Relaxed structures from a DFT study of these cases:
- tetrakis(dimethylamido)hafnium adsorbed on a full inhibitor layer of butanethiol (bound by BuSH + OH* → C4H9S* + H2O; 4.1 per nm²) on amorphous MoO3 with 4.1 OH per nm² (a model of molybdenum's native oxide)
- the reaction Hf(NMe2)4 → Hf(NMe2)3* + NMe2* (Hf(NMe2)4 = tetrakis(dimethylamido)hafnium) at a full inhibitor layer of butanethiol (bound by BuSH + OH* → C4H9S* + H2O; 4.1 per nm²) on amorphous MoO3 with 4.1 OH per nm² (a model of molybdenum's native oxide)
- the reaction [C4H9S]* + Hf(NMe2)4 → NMe2* + [C4H9S]Hf(NMe2)3 (Hf(NMe2)4 = tetrakis(dimethylamido)hafnium) at a full inhibitor layer of butanethiol (bound by BuSH + OH* → C4H9S* + H2O; 4.1 per nm²) on amorphous MoO3 with 4.1 OH per nm² (a model of molybdenum's native oxide)
- tetrakis(dimethylamido)hafnium adsorbed on a full inhibitor layer of butanethiol (bound by BuSH + OH* → C4H9S* + H2O; 4.1 per nm²), less one molecule per cell, on amorphous MoO3 with 4.1 OH per nm² (a model of molybdenum's native oxide)
- the reaction Hf(NMe2)4 → Hf(NMe2)3* + NMe2* (Hf(NMe2)4 = tetrakis(dimethylamido)hafnium) at a full inhibitor layer of butanethiol (bound by BuSH + OH* → C4H9S* + H2O; 4.1 per nm²), less one molecule per cell, on amorphous MoO3 with 4.1 OH per nm² (a model of molybdenum's native oxide)
- the reaction O-H* + Hf(NMe2)4 → O-Hf(NMe2)3* + HNMe2 (Hf(NMe2)4 = tetrakis(dimethylamido)hafnium) at a full inhibitor layer of butanethiol (bound by BuSH + OH* → C4H9S* + H2O; 4.1 per nm²), less one molecule per cell, on amorphous MoO3 with 4.1 OH per nm² (a model of molybdenum's native oxide)
- the reaction [C4H9S]* + Hf(NMe2)4 → NMe2* + [C4H9S]Hf(NMe2)3 (Hf(NMe2)4 = tetrakis(dimethylamido)hafnium) at a full inhibitor layer of butanethiol (bound by BuSH + OH* → C4H9S* + H2O; 4.1 per nm²), less one molecule per cell, on amorphous MoO3 with 4.1 OH per nm² (a model of molybdenum's native oxide)

They can include metastable forms and reference structures, such as a clean host or a free molecule. Learned potentials proposed many of the starting structures, and made any amorphous part.

A slab (C32H78HfMo24N4O69S6), relaxed in r2SCAN+rVV10 with the first 43 atoms held:
214
Lattice="13 0 0 -6.5 11.2583 0 0 0 32.5" pbc="T T F"
O -2.151 4.494 6
O -0.95 9.185 7.229
O 8.567 1.091 7.396
Mo -2.117 4.834 7.626
O -1.539 6.527 7.747
O 6.435 5.624 7.984
O 9.152 5.327 8.115
O -0.499 4.087 8.322
O 10.257 3.019 8.43
O 5.813 8.746 8.506
O 2.169 2.164 8.592
O 3.189 4.625 8.637
Mo -1.074 8.255 8.609
O 0.763 7.199 8.722
Mo 8.963 1.84 8.828
O 2.924 8.847 8.979
O 7.749 3.328 9.081
Mo 7.602 5.463 9.164
O -2.623 8.65 9.317
O 4.824 2.537 9.488
Mo 2.947 3.269 9.6
O 0.022 9.267 9.84
O 9.829 0.616 9.915
O -0.38 1.605 9.937
O 7.693 7.056 9.885
Mo 1.635 8.255 9.87
Mo -0.291 3.282 9.985
O -5.095 9.765 10.029
O 7.378 1.193 10.089
Mo 6.277 8.704 10.109
O -2.503 11.09 10.23
Mo 6.331 2.698 10.397
O 1.331 3.843 10.587
O 6.424 4.612 10.554
O -1.199 6.78 10.633
O 5.244 7.024 10.683
O 5.21 9.742 10.908
Mo -3.538 9.984 10.949
O 9.081 5.018 10.977
O -1.529 3.874 11.064
O 2.178 7.141 11.236
O 3.85 4.557 11.278
O 2.118 9.838 11.312
O 3.049 2.068 11.492
Mo 9.025 0.246 11.635
O 9.117 2.479 11.709
Mo 4.83 5.806 11.907
O -2.684 8.591 12.033
O 5.976 2.466 12.05
O 7.437 8.352 12.146
Mo 9.805 4.047 12.223
Mo -1.518 7.216 12.264
O -4.071 10.916 12.328
O 10.344 0.201 12.658
O 7.576 0.575 12.85
O 0.099 7.809 12.783
O -2.073 5.652 12.876
O 0.867 1.979 13.07
O 3.835 6.697 13.084
Mo 2.818 1.715 13.192
O 5.985 5.168 13.171
Mo 1.863 7.037 13.236
O 11.152 3.061 13.48
O 4.595 0.875 13.652
O 8.814 4.378 13.79
O 1.356 5.525 13.787
O 3.242 3.187 13.88
Mo 7.342 8.492 13.871
Mo 6.334 1.288 13.997
O 5.799 9.327 14.225
Mo -0.483 2.242 14.287
O 6.654 2.983 14.517
O 7.506 6.801 14.522
Mo 7.218 4.866 14.591
O -2.021 7.488 14.627
O 2.076 8.065 14.559
O -4.343 9.381 14.557
O 2.216 0.749 14.965
O 11.964 0.703 14.993
O 3.213 10.57 15.299
O 6.708 0.465 15.411
O 0.089 3.215 15.535
H 3.603 5.27 15.648
Mo 4.775 10.206 15.763
S 4.657 7.885 16.141
S -1.986 10.12 16.204
H 3.269 2.772 16.328
O 7.076 4.9 16.263
Mo -4.437 10.834 16.34
Mo -1.976 7.607 16.358
H 2.14 4.917 16.535
O 6.845 10.347 16.47
C 3.231 4.932 16.623
H 4.846 3.487 16.704
C 3.775 3.538 16.917
H 2.423 7.562 16.934
O -0.384 7.762 16.915
H 9.016 1.633 17.126
O -2.529 6.005 17.145
H 8.575 3.34 17.166
C 3.415 7.385 17.359
S -3.933 8.602 17.542
H -0.064 10.397 17.499
H 5.346 0.521 17.623
H 6.795 7.935 17.567
O 2.341 0.526 17.709
C 3.642 5.919 17.709
C -1.098 10.691 17.698
C 8.988 2.525 17.757
H 7.859 6.547 17.774
S 4.145 10.745 17.926
H 3.648 3.281 17.972
H 4.699 5.767 17.957
S 10.747 2.942 18.095
C 7.677 7.571 18.099
H 1.467 3.113 18.189
H 3.532 8.051 18.22
H 6.08 2.305 18.39
H 6.833 3.875 18.394
H 3.068 5.697 18.619
H 6.41 10.632 18.639
Mo -2.437 5.167 18.911
C 8.154 2.306 19.028
C 6.763 2.942 18.957
H 0.883 7.581 19.013
H 5.496 9.186 19.04
S 0.162 4.87 19.121
C -1.538 10.233 19.076
C 5.471 10.277 19.061
H 8.081 1.234 19.237
H 0.223 2.457 19.23
C 0.984 3.237 19.159
O 8.907 5.051 19.242
H -1.418 9.152 19.19
H -2.596 10.462 19.232
H 3.335 1.669 19.581
H 5.376 7.282 19.577
C 7.503 7.654 19.609
H 6.362 5.851 19.725
O -1.801 6.708 19.723
H 1.558 9.067 19.738
H 5.708 0.786 19.915
H 8.68 2.749 19.872
H 2.429 7.548 19.885
C 1.414 7.985 19.873
H 7.444 8.702 19.924
H 1.185 0.513 19.977
H 0.359 10.735 19.958
C 6.271 6.884 20.069
H 8.389 7.237 20.09
C -0.698 10.977 20.11
H 2.683 4.024 20.19
C 1.98 3.192 20.312
C 6.19 3.254 20.335
H 5.164 3.627 20.262
H 11.825 0.626 20.473
C 2.759 1.89 20.484
C 5.262 10.793 20.474
H 3.116 10.796 20.66
C 1.854 0.715 20.811
H 6.792 4.023 20.822
H -0.796 2.91 20.913
H 6.181 2.382 20.993
H 10.522 2.362 20.967
H -4.085 11.056 20.999
N -2.208 4.46 21.13
N 0.743 7.682 21.102
H 3.875 9.265 21.058
H 6.117 10.439 21.06
H 1.428 3.397 21.234
C 3.982 10.351 21.162
H 3.484 2.038 21.292
C -1.765 3.092 21.372
Hf -0.737 6.157 21.418
H -3.117 8.093 21.362
H 8.803 3.895 21.627
C 6.074 6.916 21.578
C -1.085 10.697 21.552
H 1.244 0.926 21.695
H 9.111 5.629 21.669
H -1.015 9.632 21.778
H -2.109 11.019 21.75
C 9.549 4.656 21.883
H 2.42 5.745 21.904
H 5.169 6.379 21.873
H 5.99 7.944 21.944
H 1.343 9.451 22.049
H 6.917 6.45 22.094
C 1.342 8.366 22.216
H -0.432 11.234 22.245
H 2.396 8.073 22.35
H -1.672 2.898 22.448
C -3.021 8.014 22.445
C 3.99 10.738 22.635
H 10.614 0.559 22.75
N 0.591 5.218 22.774
C 2.029 5.304 22.821
N -1.857 7.232 22.811
H -3.942 7.562 22.845
H -2.962 9.03 22.858
H 2.496 4.316 22.951
H 9.734 4.592 22.965
H 0.808 8.153 23.143
H 3.065 10.455 23.14
H 4.818 10.254 23.159
H 2.364 5.926 23.669
H 0.399 3.386 23.807
C 0.089 4.441 23.884
H -1.003 4.463 23.923
C -1.626 7.328 24.234
H -0.738 6.773 24.531
H -1.488 8.378 24.537
H 0.468 4.812 24.849
H -2.485 6.947 24.807

A slab (C24H54Mo24O69S6), relaxed in r2SCAN+rVV10 with the first 43 atoms held:
177
Lattice="13 0 0 -6.5 11.2583 0 0 0 30" pbc="T T F"
O -2.151 4.494 6
O -0.95 9.185 7.229
O 8.567 1.091 7.396
Mo -2.117 4.834 7.626
O -1.539 6.527 7.747
O 6.435 5.624 7.984
O 9.152 5.327 8.115
O -0.499 4.087 8.322
O 10.257 3.019 8.43
O 5.813 8.746 8.506
O 2.169 2.164 8.592
O 3.189 4.625 8.637
Mo -1.074 8.255 8.609
O 0.763 7.199 8.722
Mo 8.963 1.84 8.828
O 2.924 8.847 8.979
O 7.749 3.328 9.081
Mo 7.602 5.463 9.164
O -2.623 8.65 9.317
O 4.824 2.537 9.488
Mo 2.947 3.269 9.6
O 0.022 9.267 9.84
O 9.829 0.616 9.915
O -0.38 1.605 9.937
O 7.693 7.056 9.885
Mo 1.635 8.255 9.87
Mo -0.291 3.282 9.985
O -5.095 9.765 10.029
O 7.378 1.193 10.089
Mo 6.277 8.704 10.109
O -2.503 11.09 10.23
Mo 6.331 2.698 10.397
O 1.331 3.843 10.587
O 6.424 4.612 10.554
O -1.199 6.78 10.633
O 5.244 7.024 10.683
O 5.21 9.742 10.908
Mo -3.538 9.984 10.949
O 9.081 5.018 10.977
O -1.529 3.874 11.064
O 2.178 7.141 11.236
O 3.85 4.557 11.278
O 2.118 9.838 11.312
O 3.055 2.079 11.512
Mo 9.018 0.242 11.629
O 9.103 2.493 11.721
Mo 4.838 5.802 11.903
O 5.97 2.472 12.049
O -2.696 8.582 12.006
Mo 9.81 4.047 12.225
O 7.361 8.346 12.164
Mo -1.526 7.215 12.267
O -4.066 10.915 12.33
O 10.334 0.209 12.655
O 7.555 0.574 12.813
O 0.093 7.797 12.793
O -2.062 5.63 12.863
O 0.866 2.001 13.035
O 3.848 6.69 13.081
Mo 2.801 1.712 13.211
O 6 5.159 13.168
Mo 1.869 7.038 13.237
O 11.132 3.054 13.463
O 4.602 0.857 13.654
O 8.817 4.381 13.818
O 1.371 5.526 13.793
O 3.257 3.162 13.925
Mo 7.278 8.47 13.895
Mo 6.327 1.289 13.972
Mo -0.482 2.24 14.262
O 5.735 9.231 14.317
O 6.622 2.993 14.514
O -2.131 7.542 14.49
Mo 7.218 4.854 14.599
O 7.489 6.765 14.554
O 2.105 8.066 14.552
O -4.429 9.395 14.552
O 11.998 0.682 14.933
O 2.181 0.755 14.963
O 3.201 10.564 15.246
O 6.747 0.451 15.362
O 0.096 3.215 15.502
Mo 4.733 10.266 15.831
H 3.476 5.558 15.987
S -2.01 10.183 16.135
Mo -1.951 7.658 16.218
O 7.044 4.868 16.264
Mo -4.464 10.859 16.371
H 2.84 3.159 16.468
H 1.812 5.406 16.509
S 4.585 8.027 16.514
O 6.821 10.377 16.527
O -0.316 7.842 16.599
C 2.847 5.298 16.848
O -2.417 6.028 17.014
H 2.238 8.004 16.987
H 8.931 2.286 17.101
C 3.12 3.858 17.257
H -0.045 10.417 17.365
H 4.181 3.712 17.488
H 8.844 3.996 17.517
S -3.882 8.606 17.486
H 5.398 0.56 17.558
C 3.127 7.737 17.564
H 6.903 7.726 17.608
C -1.063 10.728 17.61
O 2.324 0.564 17.724
C 9.172 3.02 17.877
S 4.073 11.127 17.851
S 10.989 3.071 18.034
C 3.112 6.276 17.989
H 8.116 6.504 18.011
H 2.55 3.593 18.149
C 7.816 7.541 18.179
H 3.204 8.426 18.413
H 6.407 2.493 18.534
H 4.065 6.028 18.474
H 6.947 4.142 18.735
H 2.33 6.158 18.75
H 12.691 0.142 18.872
Mo -1.905 5.496 18.851
H 0.82 2.606 18.986
H -1.503 9.141 19.005
H 5.63 9.727 18.959
C -1.458 10.23 18.981
C 5.329 10.77 19.103
C 8.462 2.691 19.193
C 7.002 3.145 19.184
O -1.168 6.988 19.268
H -2.447 10.607 19.256
H 8.533 1.615 19.389
H 5.522 7.413 19.694
C 7.63 7.842 19.658
H 0.561 10.287 19.7
H 3.108 1.556 19.786
O 9.714 5.37 19.828
H 7.503 8.922 19.801
S 0.118 4.729 19.923
H 6.174 0.519 19.963
C 0.619 2.977 19.995
H 8.976 3.203 20.008
H 6.541 6.03 20.036
C -0.415 10.688 19.998
C 6.427 7.101 20.23
H 8.536 7.559 20.201
H 2.813 10.188 20.191
H 1.138 0.216 20.405
H -0.183 2.379 20.428
C 4.774 11.018 20.498
H 10.933 0.798 20.574
C 6.403 3.201 20.583
H 5.351 3.495 20.553
H 2.527 3.787 20.569
C 2.696 1.662 20.794
H 3.997 9.034 20.778
C 1.882 2.954 20.868
C 3.649 10.068 20.889
H 6.465 2.238 21.095
C 1.908 0.411 21.151
H 6.941 3.93 21.196
H -3.951 10.787 21.187
H 5.603 10.908 21.205
C -0.748 10.232 21.411
H 3.549 1.766 21.472
H -0.821 9.143 21.456
C 6.26 7.341 21.724
H -1.703 10.647 21.741
H 1.588 3.154 21.903
H 6.156 8.408 21.941
H 1.42 0.512 22.125
H 5.378 6.832 22.116
H 0.016 10.551 22.122
H 7.132 6.977 22.273
C 3.164 10.3 22.311
H 9.275 0.056 22.43
H 2.369 9.603 22.578
H 3.978 10.17 23.029

A slab (C24H54Mo24O69S6), relaxed in r2SCAN+rVV10 with the first 43 atoms held:
177
Lattice="13 0 0 -6.5 11.2583 0 0 0 30" pbc="T T F"
O -2.151 4.494 6
O -0.95 9.185 7.229
O 8.567 1.091 7.396
Mo -2.117 4.834 7.626
O -1.539 6.527 7.747
O 6.435 5.624 7.984
O 9.152 5.327 8.115
O -0.499 4.087 8.322
O 10.257 3.019 8.43
O 5.813 8.746 8.506
O 2.169 2.164 8.592
O 3.189 4.625 8.637
Mo -1.074 8.255 8.609
O 0.763 7.199 8.722
Mo 8.963 1.84 8.828
O 2.924 8.847 8.979
O 7.749 3.328 9.081
Mo 7.602 5.463 9.164
O -2.623 8.65 9.317
O 4.824 2.537 9.488
Mo 2.947 3.269 9.6
O 0.022 9.267 9.84
O 9.829 0.616 9.915
O -0.38 1.605 9.937
O 7.693 7.056 9.885
Mo 1.635 8.255 9.87
Mo -0.291 3.282 9.985
O -5.095 9.765 10.029
O 7.378 1.193 10.089
Mo 6.277 8.704 10.109
O -2.503 11.09 10.23
Mo 6.331 2.698 10.397
O 1.331 3.843 10.587
O 6.424 4.612 10.554
O -1.199 6.78 10.633
O 5.244 7.024 10.683
O 5.21 9.742 10.908
Mo -3.538 9.984 10.949
O 9.081 5.018 10.977
O -1.529 3.874 11.064
O 2.178 7.141 11.236
O 3.85 4.557 11.278
O 2.118 9.838 11.312
O 3.04 2.067 11.519
Mo 9.007 0.252 11.625
O 9.065 2.464 11.741
Mo 4.889 5.775 11.891
O -2.72 8.585 11.938
O 5.965 2.456 12.056
Mo 9.663 4.06 12.303
Mo -1.512 7.238 12.254
O 7.323 8.294 12.38
O -4.079 10.873 12.374
O 10.297 0.208 12.688
O 7.491 0.501 12.802
O 0.141 7.751 12.756
O 0.771 1.866 12.925
O 6.145 5.141 13.041
O -2.13 5.753 12.958
O 3.919 6.67 13.097
Mo 2.7 1.622 13.164
Mo 1.958 7.136 13.224
O 11.105 3.102 13.519
O 4.548 0.815 13.648
O 8.606 4.438 13.64
Mo 6.277 1.217 13.956
O 3.101 3.017 14.014
O 1.49 5.727 14.028
Mo 7.153 8.439 14.096
Mo -0.53 2.19 14.193
O 2.211 8.381 14.34
O -1.918 8.126 14.362
O 5.656 9.36 14.403
O 6.597 2.903 14.598
O 6.985 6.796 14.8
O 1.961 0.622 14.946
Mo 6.669 4.816 14.886
O -4.425 9.116 14.912
O 11.897 0.716 15.013
O 6.647 0.331 15.34
O 0.214 3.142 15.366
O 3.073 10.798 15.486
O 5.183 4.898 15.635
Mo 4.617 10.321 15.91
Mo -2.434 8.265 16.002
O 7.79 4.805 16.312
O -3.325 6.626 16.255
H 3.155 5.75 16.354
S -2.235 10.725 16.446
Mo -4.751 11.055 16.528
S 4.241 8.125 16.601
H 1.864 8.247 16.621
O 6.624 10.313 16.619
H 1.517 5.346 16.739
H 7.293 2.308 16.824
S 9.636 2.688 16.859
O -1.052 8.007 16.936
S -1.146 4.982 17.047
H 2.971 3.415 17.25
Mo 9.554 4.991 17.213
C 2.494 5.532 17.195
C 2.606 8.081 17.407
H 8.201 0.955 17.494
C 8.065 2.038 17.546
H 7.7 7.003 17.547
O 1.701 1.016 17.694
H 6.639 8.374 17.748
H -1.004 2.759 17.811
H 0.561 3.571 17.813
C 3.019 4.29 17.901
S -4.085 9.023 17.931
H -0.399 10.945 17.876
C -0.481 3.675 18.115
C 2.418 6.75 18.118
H 2.571 8.935 18.093
C -1.453 10.771 18.116
S 4.16 11.117 18.066
H 4.064 4.437 18.196
C 7.52 7.887 18.159
H 4.668 1.577 18.618
H 1.444 6.786 18.623
H -1.542 9.782 18.56
H 2.452 4.064 18.811
C 7.686 2.493 18.943
H 7.512 3.571 18.949
O 9.208 5.125 18.851
H 3.173 6.661 18.908
C 4.486 0.579 19.033
H 5.234 9.228 18.967
H 3.402 0.476 19.103
H 6.254 10.663 19.134
H 6.718 2.037 19.169
H 6.446 5.59 19.182
H 5.287 6.893 19.237
C 5.237 10.286 19.257
C -0.618 3.899 19.608
C 7.311 7.506 19.616
H 9.688 2.435 19.721
C 6.176 6.495 19.739
H -1.666 4.072 19.871
H -0.066 4.797 19.904
H -0.602 1.792 19.987
C 8.684 2.13 20.035
H 8.23 7.085 20.032
H 8.718 1.04 20.143
H 0.97 2.536 20.125
H 7.081 8.403 20.203
H 2.664 9.999 20.229
C 5.067 0.464 20.441
H 6.163 0.453 20.408
C -0.088 2.683 20.364
C 4.717 10.455 20.68
H 3.603 8.62 20.763
H 11.069 0.258 20.905
H 4.899 2.569 20.935
C 3.428 9.687 20.949
H -1.733 10.759 20.867
H 5.03 5.419 21.238
C 5.845 6.143 21.181
C 4.582 1.601 21.332
H 8.375 3.871 21.274
H 3.491 1.611 21.385
C 8.34 2.783 21.366
H 5.498 10.102 21.364
H 7.336 2.507 21.696
H 6.711 5.713 21.69
H 5.542 7.032 21.741
C -0.284 2.798 21.868
H -1.342 2.913 22.116
H 9.041 2.49 22.15
H 4.969 1.512 22.349
H 0.244 3.667 22.268
H 0.088 1.914 22.39
C 2.912 9.896 22.364
H 1.996 9.333 22.544
H 2.696 10.953 22.545
H 3.651 9.579 23.104

A slab (C32H78HfMo24N4O69S6), relaxed in r2SCAN+rVV10 with the first 43 atoms held:
214
Lattice="13 0 0 -6.5 11.2583 0 0 0 32.5" pbc="T T F"
O -2.151 4.494 6
O -0.95 9.185 7.229
O 8.567 1.091 7.396
Mo -2.117 4.834 7.626
O -1.539 6.527 7.747
O 6.435 5.624 7.984
O 9.152 5.327 8.115
O -0.499 4.087 8.322
O 10.257 3.019 8.43
O 5.813 8.746 8.506
O 2.169 2.164 8.592
O 3.189 4.625 8.637
Mo -1.074 8.255 8.609
O 0.763 7.199 8.722
Mo 8.963 1.84 8.828
O 2.924 8.847 8.979
O 7.749 3.328 9.081
Mo 7.602 5.463 9.164
O -2.623 8.65 9.317
O 4.824 2.537 9.488
Mo 2.947 3.269 9.6
O 0.022 9.267 9.84
O 9.829 0.616 9.915
O -0.38 1.605 9.937
O 7.693 7.056 9.885
Mo 1.635 8.255 9.87
Mo -0.291 3.282 9.985
O -5.095 9.765 10.029
O 7.378 1.193 10.089
Mo 6.277 8.704 10.109
O -2.503 11.09 10.23
Mo 6.331 2.698 10.397
O 1.331 3.843 10.587
O 6.424 4.612 10.554
O -1.199 6.78 10.633
O 5.244 7.024 10.683
O 5.21 9.742 10.908
Mo -3.538 9.984 10.949
O 9.081 5.018 10.977
O -1.529 3.874 11.064
O 2.178 7.141 11.236
O 3.85 4.557 11.278
O 2.118 9.838 11.312
O 3.03 2.076 11.55
Mo 9.027 0.252 11.635
O 9.108 2.431 11.644
Mo 4.886 5.777 11.908
O 5.982 2.469 12.061
O -2.686 8.606 12.067
Mo -1.543 7.191 12.242
Mo 9.671 4.021 12.255
O 7.36 8.371 12.285
O -4.068 10.888 12.359
O 10.319 0.196 12.699
O 7.552 0.574 12.841
O -2.174 5.707 12.944
O 0.048 7.71 12.868
O 0.814 1.83 13.139
O 6.109 5.174 13.057
O 3.881 6.682 13.112
Mo 2.775 1.674 13.216
Mo 1.938 7.044 13.223
O 11.074 3.013 13.496
O 8.554 4.329 13.543
O 4.567 0.89 13.678
O 1.427 5.56 13.84
Mo 6.322 1.283 14
O 3.121 3.123 13.99
Mo 7.176 8.548 13.998
Mo -0.548 2.254 14.303
O 5.707 9.538 14.338
O 2.086 8.172 14.478
O 6.641 2.924 14.664
O 6.982 6.928 14.699
O -4.424 9.259 14.784
Mo 6.884 4.904 14.929
O 2.182 0.656 15.114
O -2.011 7.161 15.233
O 6.673 0.34 15.347
O 11.901 0.84 15.263
O 0.045 3.376 15.41
O 3.145 10.74 15.526
H 2.981 5.287 15.839
O 5.53 4.955 15.936
Mo 4.703 10.289 15.918
O 8.196 5.054 16.005
H 9.792 3.587 16.296
S 4.476 7.987 16.308
S -2.022 9.991 16.402
Mo -4.498 10.764 16.452
H 9.728 1.843 16.646
H 2.309 2.993 16.598
H 1.46 5.321 16.699
O 6.778 10.347 16.657
C 2.534 5.139 16.825
H 2.147 7.822 16.791
Mo -1.989 7.564 16.874
C 9.741 2.843 17.093
H 7.646 2.988 17.293
H 3.858 3.494 17.283
C 2.784 3.706 17.271
H 5.483 0.571 17.429
C 3.051 7.602 17.363
O -0.404 7.788 17.466
H -0.038 10.377 17.536
H 7.942 6.333 17.651
H 6.774 7.638 17.711
C -1.035 10.78 17.726
O 2.382 0.415 17.839
C 3.124 6.141 17.805
S -1.62 2.856 17.93
S -4.036 8.494 17.891
C 8.51 3.052 17.962
H 4.166 5.868 17.99
O -2.437 5.952 18
C 7.672 7.24 18.192
H 3.084 8.308 18.203
S 4.14 10.695 18.167
H 2.395 3.528 18.279
H 8.489 4.077 18.352
H 8.189 1.062 18.657
H 5.324 8.754 18.747
H 2.611 6.051 18.77
H 0.586 1.525 18.985
C 8.339 2.055 19.091
H 6.278 10.182 19.11
Mo -1.828 4.74 19.213
C 5.28 9.749 19.203
C -1.415 10.63 19.202
H 6.173 5.268 19.287
H -2.174 9.858 19.35
H 6.231 2.467 19.425
H 5.312 6.768 19.495
H 0.611 7.182 19.45
H 4.626 0.302 19.551
H 9.258 1.993 19.681
C 7.438 6.966 19.672
H 0.187 9.314 19.743
H 0.639 10.99 19.719
H -1.687 7.874 19.756
C 6.147 6.184 19.889
C 0.34 1.816 20.007
C 7.171 2.442 19.986
C -0.162 10.312 20.022
S 0.199 3.631 20.084
H 8.278 6.394 20.081
H -4.588 10.77 20.097
H 7.4 7.91 20.23
H -0.62 1.384 20.293
H 7.331 3.439 20.404
H 1.249 5.81 20.38
C 0.509 6.601 20.371
H 2.692 9.489 20.392
O 10.078 4.367 20.506
N -0.855 6.064 20.501
H 3.54 7.953 20.471
H 2.399 1.858 20.627
C -1.785 7.205 20.611
H -2.82 6.879 20.7
C 4.825 9.673 20.655
H 7.048 1.749 20.82
C 3.501 8.959 20.907
C 1.454 1.421 20.968
H 4.773 10.683 21.079
C -4.903 11.164 21.068
H 0.698 7.258 21.227
H 5.612 9.15 21.213
C 5.884 5.847 21.348
H -5.88 10.729 21.292
H 4.935 5.317 21.467
H -1.532 7.761 21.515
C -0.339 10.412 21.529
H 5.876 0.166 21.825
H 6.673 5.213 21.759
H 9.868 1.062 21.904
H 9.177 2.684 21.889
H 2.079 4.516 21.919
H -1.119 9.743 21.897
H 1.247 1.837 21.961
H 5.841 6.753 21.96
H -2.947 11.233 21.991
H 0.589 10.166 22.05
C -3.915 10.757 22.149
H -3.756 9.675 22.153
Hf -1.226 4.42 22.271
C 3.202 8.863 22.397
C 9.78 1.997 22.48
H 2.256 8.353 22.591
N 11.078 2.564 22.787
H 3.987 8.308 22.918
H 3.144 9.856 22.851
C 1.92 4.627 22.991
H 8.805 4.651 22.992
H 8.599 6.409 22.953
H 12.028 0.688 23.057
H -4.272 11.047 23.142
N 0.51 4.602 23.317
H 2.392 5.567 23.317
N -2.422 5.738 23.293
H 9.226 1.755 23.4
C 9.147 5.586 23.44
H 2.458 3.808 23.492
H -2.482 7.847 23.499
C 11.842 1.631 23.597
H -0.892 7.101 23.761
H -0.191 2.051 23.875
C -1.966 6.963 23.909
H 11.303 1.369 24.52
H 8.848 5.58 24.499
C 0.333 4.67 24.763
H -0.726 4.63 25.034
H -2.158 6.963 24.993
H 0.752 5.598 25.177
H 0.837 3.83 25.262
